Relaxed crystal structures

(NF4)(BF4) (Pbcm), relaxed in r2SCAN+rVV10:
{"group": "Pbcm", "cell": {"a": 4.956, "b": 9.836, "c": 9.531}, "sites": [["B", "4d", 0.0982, 0.0126, 0.25], ["N", "4c", 0.4727, 0.25, 0], ["F", "4d", 0.1841, 0.5052, 0.25], ["F", "4d", 0.1738, 0.1507, 0.25], ["F", "8e", 0.1997, 0.5507, 0.6296], ["F", "8e", 0.3193, 0.1588, 0.5612], ["F", "8e", 0.3738, 0.6896, 0.0939]]}

Sb(BF4)F4 (Cmcm), relaxed in r2SCAN+rVV10:
{"group": "Cmcm", "cell": {"a": 5.749, "b": 13.714, "c": 6.505}, "sites": [["Sb", "4c", 0, 0.1071, 0.25], ["B", "4c", 0, 0.3106, 0.25], ["F", "8f", 0, 0.1219, 0.5342], ["F", "8f", 0, 0.3572, 0.0724], ["F", "8g", 0.1951, 0.2336, 0.25], ["F", "8g", 0.2577, 0.0271, 0.25]]}

Sb(BF4)F4 (P21/c), relaxed in r2SCAN+rVV10:
{"group": "P2_1/c", "cell": {"a": 6.696, "b": 5.978, "c": 13.372, "beta": 106.62}, "sites": [["Sb", "4e", 0.2572, 0.2437, 0.1224], ["B", "4e", 0.1359, 0.4995, 0.3165], ["F", "4e", 0.377, 0.4764, 0.0699], ["F", "4e", 0.3512, -0.0057, 0.0679], ["F", "4e", 0.4598, 0.2242, 0.2498], ["F", "4e", 0.0035, 0.2614, 0.0205], ["F", "4e", 0.1238, 0.4707, 0.2017], ["F", "4e", 0.0929, 0.0275, 0.1926], ["F", "4e", 0.2355, 0.6899, 0.3488], ["F", "4e", 0.1996, 0.3092, 0.3667]]}

CsBF4 (Pnma), relaxed in r2SCAN+rVV10:
{"group": "Pnma", "cell": {"a": 9.658, "b": 5.579, "c": 7.522}, "sites": [["Cs", "4c", 0.2006, 0.25, 0.1529], ["B", "4c", 0.0337, 0.25, 0.7069], ["F", "4c", 0.11, 0.25, 0.5495], ["F", "4c", 0.3912, 0.25, 0.8283], ["F", "8d", 0.0668, 0.0451, 0.8077]]}

CsBF4 (Pnma), relaxed in r2SCAN:
{"group": "Pnma", "cell": {"a": 9.73, "b": 5.702, "c": 7.653}, "sites": [["Cs", "4c", 0.1967, 0.25, 0.156], ["B", "4c", 0.0408, 0.25, 0.7046], ["F", "4c", 0.1241, 0.25, 0.5561], ["F", "4c", 0.4015, 0.25, 0.8408], ["F", "8d", 0.0693, 0.0494, 0.806]]}

TlBF4 (Pnma), relaxed in r2SCAN+rVV10:
{"group": "Pnma", "cell": {"a": 9.03, "b": 5.492, "c": 7.131}, "sites": [["Tl", "4c", 0.1822, 0.25, 0.1684], ["B", "4c", 0.0688, 0.25, 0.6913], ["F", "4c", 0.19, 0.25, 0.5684], ["F", "4c", 0.4356, 0.25, 0.9064], ["F", "8d", 0.0775, 0.0421, 0.807]]}

TlF3 (Pnma), relaxed in r2SCAN+rVV10:
{"group": "Pnma", "cell": {"a": 5.937, "b": 6.96, "c": 4.727}, "sites": [["Tl", "4c", 0.3704, 0.25, 0.0415], ["F", "4c", 0.5322, 0.25, 0.6233], ["F", "8d", 0.1654, 0.0664, 0.3469]]}

SnF4 (I4/mmm), relaxed in r2SCAN+rVV10:
{"group": "I4/mmm", "cell": {"a": 4.062, "c": 7.671}, "sites": [["Sn", "2a", 0, 0, 0], ["F", "4c", 0, 0.5, 0], ["F", "4e", 0, 0, 0.2462]]}

NaBF4 (Cmcm), relaxed in r2SCAN+rVV10:
{"group": "Cmcm", "cell": {"a": 6.705, "b": 6.014, "c": 6.709}, "sites": [["Na", "4c", 0, 0.1453, 0.25], ["B", "4c", 0, 0.6478, 0.25], ["F", "8f", 0, 0.2153, 0.581], ["F", "8g", 0.1695, 0.5121, 0.25]]}
